Relaxed surfaces of CaSc2O4 (Cmcm)

Miller indices refer to the conventional cell with roughly a = 3.2 Å, b = 10.1 Å, c = 10.4 Å. A slab's termination, or an adsorbate's site, needn't be the most stable one. Unless it was free, the lattice is the bulk crystal's, which may come from another functional.

A (130) slab (8 Ca, 32 O and 16 Sc atoms), relaxed in RPBE:
56
Lattice="7.055 0 0 0 10.5542 0 0 0 23.6824" pbc="T T F"
O 4.225 7.916 7.433
Ca 1.901 7.916 7.651
O 6.963 6.388 7.926
O 6.963 9.443 7.926
Sc 4.901 6.132 8.179
Sc 4.901 9.699 8.179
O 2.742 5.4 8.437
O 2.742 10.432 8.437
Sc 0.705 0.635 8.629
Sc 0.705 4.642 8.629
O 5.619 1.093 8.816
O 1.429 2.639 8.799
O 5.619 4.184 8.816
Ca 3.785 2.639 8.915
O 2.088 7.916 9.903
Ca 6.859 7.916 9.949
O 4.859 6.474 10.211
O 4.859 9.357 10.211
Sc 2.787 6.047 10.436
Sc 2.787 9.784 10.436
O 0.686 0.073 10.651
O 0.686 5.204 10.651
Sc 5.597 0.779 10.863
Sc 5.597 4.498 10.863
O 3.56 1.161 11.114
O 3.56 4.116 11.114
Ca 1.559 2.639 11.296
O 6.305 2.639 11.436
O 7.023 7.916 12.246
Ca 4.714 7.916 12.386
O 2.712 6.438 12.569
O 2.712 9.393 12.569
Sc 0.676 6.056 12.82
Sc 0.676 9.775 12.82
O 5.586 5.35 13.031
O 5.586 10.481 13.031
Sc 3.486 0.77 13.246
Sc 3.486 4.507 13.246
O 1.414 1.197 13.471
O 1.414 4.08 13.471
Ca 6.468 2.639 13.734
O 4.185 2.639 13.779
Ca 2.487 7.916 14.768
O 0.653 6.37 14.866
O 4.843 7.916 14.884
O 0.653 9.461 14.866
Sc 5.567 5.913 15.054
Sc 5.567 9.919 15.054
O 3.53 0.123 15.245
O 3.53 5.154 15.245
Sc 1.371 0.855 15.503
Sc 1.371 4.422 15.503
O 6.365 1.111 15.756
O 6.365 4.166 15.756
Ca 4.371 2.639 16.032
O 2.048 2.639 16.25

A (130) slab with C added as an adsorbate (1 C, 8 Ca, 32 O and 16 Sc atoms), relaxed in RPBE with the first 32 atoms held:
57
Lattice="7.055 0 0 0 10.5542 0 0 0 23.6824" pbc="T T F"
O 4.225 7.916 6.183
Ca 1.901 7.916 6.401
O 6.963 6.388 6.676
O 6.963 9.443 6.676
Sc 4.901 6.132 6.929
Sc 4.901 9.699 6.929
O 2.742 5.4 7.187
O 2.742 10.432 7.187
Sc 0.705 0.635 7.379
Sc 0.705 4.642 7.379
O 1.429 2.639 7.549
O 5.619 1.093 7.566
O 5.619 4.184 7.566
Ca 3.785 2.639 7.665
O 2.088 7.916 8.653
Ca 6.859 7.916 8.699
O 4.859 6.474 8.961
O 4.859 9.357 8.961
Sc 2.787 6.047 9.186
Sc 2.787 9.784 9.186
O 0.686 0.073 9.401
O 0.686 5.204 9.401
Sc 5.597 0.779 9.613
Sc 5.597 4.498 9.613
O 3.56 1.161 9.864
O 3.56 4.116 9.864
Ca 1.559 2.639 10.046
O 6.305 2.639 10.186
O 7.023 7.916 10.996
Ca 4.714 7.916 11.136
O 2.712 6.438 11.319
O 2.712 9.393 11.319
Sc 0.685 6.051 11.541
Sc 0.651 9.79 11.493
O 5.613 10.527 11.748
O 5.581 5.346 11.762
Sc 3.523 0.719 12.022
Sc 3.495 4.489 11.991
O 1.419 4.049 12.219
O 1.436 1.115 12.321
Ca 6.478 2.535 12.477
O 4.185 2.632 12.566
O 4.852 7.892 13.55
O 0.624 6.335 13.586
O 0.615 9.222 13.582
Ca 2.581 7.696 13.664
Sc 5.567 5.914 13.776
Sc 5.537 9.886 13.935
O 3.497 5.255 13.969
O 3.534 0.184 14.102
Sc 1.341 4.445 14.234
Sc 1.514 0.991 14.389
O 6.489 1.097 14.483
O 6.356 4.144 14.497
Ca 4.465 2.629 14.815
C 0.424 8.932 14.833
O 2.122 2.718 15.06

A (130) slab with C added as an adsorbate (1 C, 8 Ca, 32 O and 16 Sc atoms), relaxed in RPBE with the first 32 atoms held:
57
Lattice="7.055 0 0 0 10.5542 0 0 0 23.6824" pbc="T T F"
O 4.225 7.916 6.183
Ca 1.901 7.916 6.401
O 6.963 6.388 6.676
O 6.963 9.443 6.676
Sc 4.901 6.132 6.929
Sc 4.901 9.699 6.929
O 2.742 5.4 7.187
O 2.742 10.432 7.187
Sc 0.705 0.635 7.379
Sc 0.705 4.642 7.379
O 1.429 2.639 7.549
O 5.619 1.093 7.566
O 5.619 4.184 7.566
Ca 3.785 2.639 7.665
O 2.088 7.916 8.653
Ca 6.859 7.916 8.699
O 4.859 6.474 8.961
O 4.859 9.357 8.961
Sc 2.787 6.047 9.186
Sc 2.787 9.784 9.186
O 0.686 0.073 9.401
O 0.686 5.204 9.401
Sc 5.597 0.779 9.613
Sc 5.597 4.498 9.613
O 3.56 1.161 9.864
O 3.56 4.116 9.864
Ca 1.559 2.639 10.046
O 6.305 2.639 10.186
O 7.023 7.916 10.996
Ca 4.714 7.916 11.136
O 2.712 6.438 11.319
O 2.712 9.393 11.319
Sc 0.68 9.762 11.54
Sc 0.652 5.999 11.59
O 5.593 5.304 11.789
O 5.587 10.484 11.768
Sc 3.487 0.787 11.981
Sc 3.514 4.515 11.989
O 1.417 1.197 12.216
O 1.449 4.081 12.236
Ca 6.499 2.696 12.466
O 4.202 2.64 12.566
Ca 2.427 7.864 13.494
O 0.609 6.354 13.588
O 4.796 7.975 13.596
O 0.642 9.459 13.606
Sc 5.59 9.927 13.774
Sc 5.496 6.098 13.901
O 3.558 0.177 14.011
O 3.518 5.267 14.013
Sc 1.359 0.849 14.238
Sc 1.606 4.465 14.367
O 6.367 1.113 14.505
O 6.366 4.04 14.57
Ca 4.32 2.34 14.812
O 2.08 2.593 15.011
C 6.688 4.929 15.491
